Relaxed surfaces of LaSc4S6 (Cmcm)

Miller indices refer to the conventional cell with roughly a = 3.8 Å, b = 12.2 Å, c = 19.1 Å. A slab's termination, or an adsorbate's site, needn't be the most stable one. Unless it was free, the lattice is the bulk crystal's, which may come from another functional.

A (012) slab (10 La, 60 S and 40 Sc atoms), relaxed in r2SCAN with the first 26 atoms held:
110
Lattice="3.7592 0 0 0 30.9657 0 0 0 36.054" pbc="T T F"
Sc 1.88 29.727 15.922
S 0 20.417 15.955
S 1.88 11.089 16.343
Sc 0 1.778 16.376
Sc 0 12.813 16.833
S 0 24.275 16.76
Sc 1.88 5.029 16.887
La 0 8.914 16.854
S 1.88 27.368 16.966
S 1.88 14.563 17.308
Sc 0 16.337 17.558
S 0 30.398 17.583
S 1.88 2.672 18.027
S 1.88 18.155 18.027
S 0 5.913 18.471
Sc 0 19.974 18.496
S 1.88 21.748 18.746
S 1.88 8.943 19.088
Sc 1.88 0.316 19.167
Sc 0 23.498 19.221
La 0 27.397 19.2
S 0 12.035 19.294
Sc 0 3.567 19.678
S 1.88 25.222 19.711
Sc 1.88 6.583 20.132
S 0 15.894 20.099
S 0 25.431 7.778
S 1.88 28.753 8.027
S 1.88 1.648 8.608
Sc 1.88 26.566 9.074
Sc 0 23.438 9.196
La 0 30.397 9.286
Sc 0 3.182 9.45
S 1.88 5.01 9.659
S 0 21.049 9.937
Sc 0 6.701 10.265
S 1.88 8.521 10.42
S 1.88 24.177 10.614
S 0 27.276 10.932
S 1.88 12.004 11.144
Sc 0 10.208 11.168
Sc 1.88 21.626 11.579
S 1.88 30.337 11.552
S 0 2.409 11.772
S 1.88 15.426 11.85
Sc 0 13.679 11.863
Sc 0 24.988 12.223
La 0 17.549 12.328
S 0 6.229 12.657
Sc 1.88 28.03 12.658
S 1.88 19.552 13.003
Sc 1.88 8.026 13.079
Sc 0 0.183 13.151
La 1.88 4.051 13.172
S 0 22.594 13.18
S 0 9.689 13.662
Sc 1.88 11.449 13.758
S 1.88 25.65 13.856
S 0 13.31 14.314
S 0 28.844 14.284
Sc 1.88 15.163 14.596
S 1.88 1.12 14.708
S 0 16.895 15.056
S 0 4.138 15.358
Sc 1.88 18.674 15.414
La 1.88 22.588 15.437
Sc 0 26.511 15.416
S 1.88 7.214 15.559
S 1.88 29.097 20.495
Sc 0 9.799 20.638
La 1.88 13.723 20.617
Sc 1.88 17.636 20.64
S 0 1.207 20.696
S 0 19.416 20.998
S 1.88 4.225 21.346
Sc 1.88 21.147 21.458
S 0 23.001 21.74
S 0 7.467 21.77
S 1.88 10.66 22.198
Sc 1.88 24.862 22.296
S 0 26.622 22.393
La 1.88 1.294 22.882
Sc 0 5.162 22.903
S 0 13.717 22.874
Sc 1.88 28.284 22.975
S 1.88 16.759 23.051
Sc 1.88 8.281 23.396
S 0 30.081 23.397
La 0 18.762 23.726
Sc 0 11.323 23.831
S 1.88 20.884 24.205
Sc 0 22.632 24.191
S 0 2.936 24.282
S 1.88 5.973 24.502
Sc 1.88 14.685 24.475
S 1.88 24.307 24.91
Sc 0 26.102 24.886
S 0 9.035 25.122
S 1.88 12.134 25.44
S 1.88 27.79 25.634
Sc 0 29.609 25.789
S 0 15.262 26.117
S 1.88 0.335 26.396
Sc 0 2.163 26.604
La 0 5.914 26.768
Sc 0 12.873 26.858
Sc 1.88 9.745 26.98
S 1.88 3.697 27.446
S 1.88 7.558 28.027
S 0 10.88 28.276

A (133) slab (10 La, 60 S and 40 Sc atoms), relaxed in r2SCAN with the first 43 atoms held:
110
Lattice="8.3064 0 0 -0.6507 20.7902 0 0 0 29.0732" pbc="T T F"
S 1.555 8.909 12.132
S 0.651 5.448 12.508
S 8.052 1.986 12.884
Sc 6.417 6.052 13.001
La 7.559 10.335 13.221
S 4.714 10.363 13.156
Sc 5.557 2.505 13.385
S 1.555 12.105 13.52
Sc 4.051 12.825 13.557
S 6.554 13.569 13.612
S 4.002 6.743 13.657
Sc 0.662 14.521 13.669
S 3.203 15.293 13.774
S 3.054 3.053 13.89
Sc 5.743 16.065 13.879
S -0.149 17.017 13.936
Sc 2.355 17.76 13.991
S 4.85 18.481 14.028
Sc 1.499 7.291 14.163
La 7.153 20.25 14.326
S 1.691 20.222 14.391
Sc 0.639 3.744 14.547
S 7.31 7.809 14.664
S 6.405 4.348 15.04
S 5.501 0.887 15.416
Sc 3.865 4.952 15.533
S 2.162 9.264 15.688
La 5.007 9.236 15.753
Sc 3.005 1.406 15.917
S 7.31 11.006 16.052
Sc 1.499 11.726 16.089
S 4.002 12.469 16.144
S 1.45 5.643 16.189
Sc 6.417 13.421 16.201
S 0.651 14.193 16.306
S 0.502 1.953 16.422
Sc 3.191 14.966 16.411
S 5.606 15.918 16.467
Sc -0.197 16.661 16.523
S 2.298 17.381 16.56
Sc 7.253 6.191 16.695
S 7.446 19.123 16.923
La 4.601 19.151 16.858
S 4.512 4.175 7.761
S 1.599 12.706 8.045
La 4.294 13.026 8.316
S 6.739 14.392 8.338
S 3.355 15.883 8.455
Sc 2.299 4.745 8.692
Sc 0.866 15.017 8.695
S -0.004 17.518 8.656
S 4.976 19.208 8.788
S 1.657 20.657 8.841
S -0.166 5.304 8.851
Sc 5.795 16.71 8.876
Sc 2.521 18.295 9.027
S 7.519 1.618 9.122
Sc 7.458 19.979 9.106
La 4.744 1.633 9.16
S 4.105 10.071 9.351
Sc 5.641 5.715 9.511
Sc 6.463 9.554 9.493
S 3.155 6.589 10.016
S 2.3 3.013 10.38
S 7.338 11.528 10.543
Sc 0.586 7.069 10.572
La 1.898 11.45 10.669
Sc 8.059 3.509 10.783
S 4.156 13.233 11.028
Sc 6.639 14.035 10.996
S 6.468 7.76 11.115
S 0.837 14.689 11.136
Sc 3.255 15.67 11.141
S 5.763 16.418 11.328
Sc -0.022 17.169 11.333
S 5.591 4.09 11.362
S 2.388 18.162 11.473
Sc 4.904 18.864 11.45
S 7.401 19.598 11.529
Sc 4.026 8.404 11.599
La 2.093 0.507 11.775
S 4.919 0.569 11.781
Sc 3.182 4.83 12.041
Sc 6.369 2.656 17.026
S 4.745 6.729 17.224
S 3.846 3.244 17.467
Sc 1.432 3.943 18.191
S 2.288 20.434 18.177
Sc 0.489 0.391 18.291
La 2.306 8.168 18.334
S 7.826 8.173 18.324
Sc 7.254 10.575 18.461
Sc 3.9 12.289 18.569
S 7.231 4.558 18.656
S 4.755 9.927 18.693
Sc 0.621 13.879 18.738
S 1.435 11.377 18.757
S 6.293 0.782 18.908
S 6.427 13.069 18.911
Sc 5.561 15.566 18.898
Sc 4.65 4.922 19.116
S 3.07 14.698 19.122
S -0.313 16.219 19.205
La 2.172 17.497 19.28
Sc 3.839 1.713 19.43
S 4.847 17.874 19.522
S 2.397 5.733 19.749
S 1.294 2.079 20.087
Sc 7.13 2.693 20.219
S 4.922 3.282 21.104
